Relaxed structures from a DFT study of these cases, among others:
- the reaction HfI3* + F* + SiI4(g) → HfI4* + SiFI3(g) at a top Hf atom (originally bonded to 6 F) on HfF4(100)
- the etch reaction HfF4(s) + 4 HI(g) → HfI4(g) + 4 HF(g) of bulk HfF4 (C2/c)
- the reaction Hf* + 4 F* + 4 SiI4(g) → Hf vacancy + HfI4(g) + 4 SiFI3(g) at a top Hf atom (originally bonded to 6 F) on HfF4(100)
- the reaction HfI3* + F* + HI(g) → HfI4* + HF(g) at a top Hf atom (originally bonded to 6 F) on HfF4(100)
- a top Hf atom (originally bonded to 6 F) carrying 3 I (the surface has 3 F fewer) on HfF4(100)
- a top Hf atom (originally bonded to 6 F) carrying 4 I (the surface has 4 F fewer) on HfF4(100)
- the reaction Hf* + 4 F* + 4 HI(g) → Hf vacancy + HfI4(g) + 4 HF(g) at a top Hf atom (originally bonded to 6 F) on HfF4(100)
- the reaction HfI4* → Hf vacancy + HfI4(g) at a top Hf atom (originally bonded to 6 F) on HfF4(100)

They can include metastable forms and reference structures, such as a clean host or a free molecule. Learned potentials proposed many of the starting structures, and made any amorphous part.

A slab (F124Hf32I4), relaxed in r2SCAN+rVV10 with the first 54 atoms held:
160
Lattice="12.5099 0 0 -3.1301 12.1119 0 0 0 32.5" pbc="T T F"
F 6.862 3.337 6
F -0.847 4.198 6.009
F -0.958 9.393 6
F 3.844 10.254 6.009
F 12.185 1.041 6.611
F 3.534 3.062 6.595
F 4.365 7.097 6.611
F 8.224 9.118 6.595
F 9.27 5.714 6.898
F 1.45 11.769 6.898
F 7.005 0.626 7.086
F -0.815 6.682 7.086
F 9.272 3.13 7.294
F 1.452 9.186 7.294
Hf 7.364 2.529 7.61
Hf 10.753 4.718 7.566
Hf -0.456 8.585 7.61
Hf 2.933 10.774 7.566
F 1.586 2.205 8.095
F 6.276 8.261 8.095
F 4.196 5.037 8.199
F 8.885 11.093 8.199
F 5.468 2.561 8.308
F 10.158 8.617 8.308
F 11.482 2.902 8.389
F 3.661 8.958 8.389
Hf -0.117 1.059 8.47
Hf 3.429 3.119 8.461
Hf 4.573 7.115 8.47
Hf 8.118 9.175 8.461
F 7.421 4.031 8.985
F -0.319 5.206 9.028
F -0.399 10.087 8.985
F 4.371 11.262 9.028
F 1.973 4.347 9.243
F 6.662 10.404 9.243
F 10.512 0.708 9.254
F 3.602 1.217 9.28
F 8.157 1.512 9.276
F 6.129 6.044 9.302
F 2.691 6.764 9.254
F 8.292 7.274 9.28
F 0.337 7.568 9.277
F -1.691 12.1 9.302
F 9.638 5.04 9.384
F 1.818 11.096 9.384
F 0.243 1.979 10.409
F 4.248 3.604 10.396
Hf 7.881 5.522 10.368
Hf 1.084 5.927 10.354
F 4.932 8.034 10.41
F 8.938 9.661 10.396
Hf 0.06 11.578 10.368
Hf 5.774 11.983 10.354
F 7.165 0.355 11.428
F 8.685 3.879 11.397
F 6.286 4.585 11.391
F 2.768 5.388 11.434
F -0.682 6.379 11.366
F -1.509 10.65 11.423
F 7.448 11.437 11.42
F 4.684 0.358 11.495
F 2.297 0.942 11.501
F 0.607 4.204 11.491
F 9.321 6.439 11.547
F 6.962 6.97 11.507
F 1.644 7.554 11.529
F 0.88 9.959 11.452
F 5.281 10.259 11.451
F 9.423 1.501 11.55
F -0.01 0.374 12.267
Hf 0.903 2.262 12.33
Hf 4.392 4.417 12.309
Hf 5.614 8.323 12.339
F 7.489 9.118 12.341
Hf 9.079 10.476 12.3
F 2.775 3.087 12.402
F 4.682 6.441 12.352
F 5.167 2.541 12.716
F 9.892 8.638 12.735
F 11.434 2.565 12.78
F 3.618 8.622 12.75
F 10.4 4.753 13.035
F -0.239 8.123 13.049
Hf 5.971 0.703 13.129
Hf 9.401 2.914 13.116
Hf 10.66 6.772 13.116
Hf 1.623 8.93 13.113
F 2.557 10.797 13.105
F 7.53 2.117 13.236
F 8.091 4.407 13.778
F -0.11 5.757 13.786
F 4.004 0.501 13.895
F 5.673 4.713 13.87
F 5.63 9.663 13.934
F -2.141 10.827 13.933
F 4.549 11.862 13.885
F 9.766 1.027 14.045
F 1.533 1.155 13.97
F 3.166 4.892 14.038
F 6.348 7.243 14.01
F 0.285 10.246 13.977
F 7.872 10.932 13.953
F 0.953 3.535 14.051
F 1.967 7.061 14.079
F 8.874 6.681 14.151
Hf 1.399 5.267 15.022
F 6.042 1.219 15.139
F 9.957 3.299 15.057
Hf 7.091 5.651 15.129
F -1.452 7.421 15.054
F 2.326 9.281 15.105
Hf 6.164 11.359 15.062
Hf -0.652 11.75 15.057
F 6.954 3.62 15.849
F 2.919 1.432 16.005
F -0.288 4.495 16.046
F 6.872 9.738 16.141
F -1.013 9.91 16.078
F 4.427 10.497 16.059
F 8.384 0.735 16.244
F 5.494 5.678 16.168
F 0.758 6.775 16.247
F 1.084 11.349 16.197
F 8.789 5.254 16.342
F -2.224 12.093 16.33
F 7.632 12.077 16.285
F 2.362 4.213 16.48
F 7.333 7.272 16.504
F 9.579 8.45 16.752
Hf 2.626 10.202 16.947
Hf 6.936 1.972 17.01
F 11.332 2.316 16.958
Hf 10.406 4.132 17.003
Hf -0.852 8.057 16.993
F 4.959 2.694 17.103
F 0.946 9.048 17.278
F 8.759 2.927 17.425
F 10.902 6.181 17.37
F 3.516 8.401 17.431
F 6.21 0.026 17.477
Hf 7.845 8.777 17.742
Hf 3.039 2.541 17.797
Hf 12.085 0.583 17.891
F 1.056 2.171 17.867
F 8.748 10.56 17.985
F 3.481 0.904 18.617
F -1.319 8.662 18.706
F 10.731 4.063 18.849
F 6.779 2.173 18.869
F 10.536 0.793 18.955
F 2.588 9.998 18.967
F 8.422 7.726 19.18
F 0.699 0.163 19.35
F 3.146 3.704 19.267
I 5.805 10.109 19.312
I 5.391 6.172 19.504
I 1.257 6.585 19.497
Hf 3.531 8.127 19.586
I 3.375 8.802 22.175
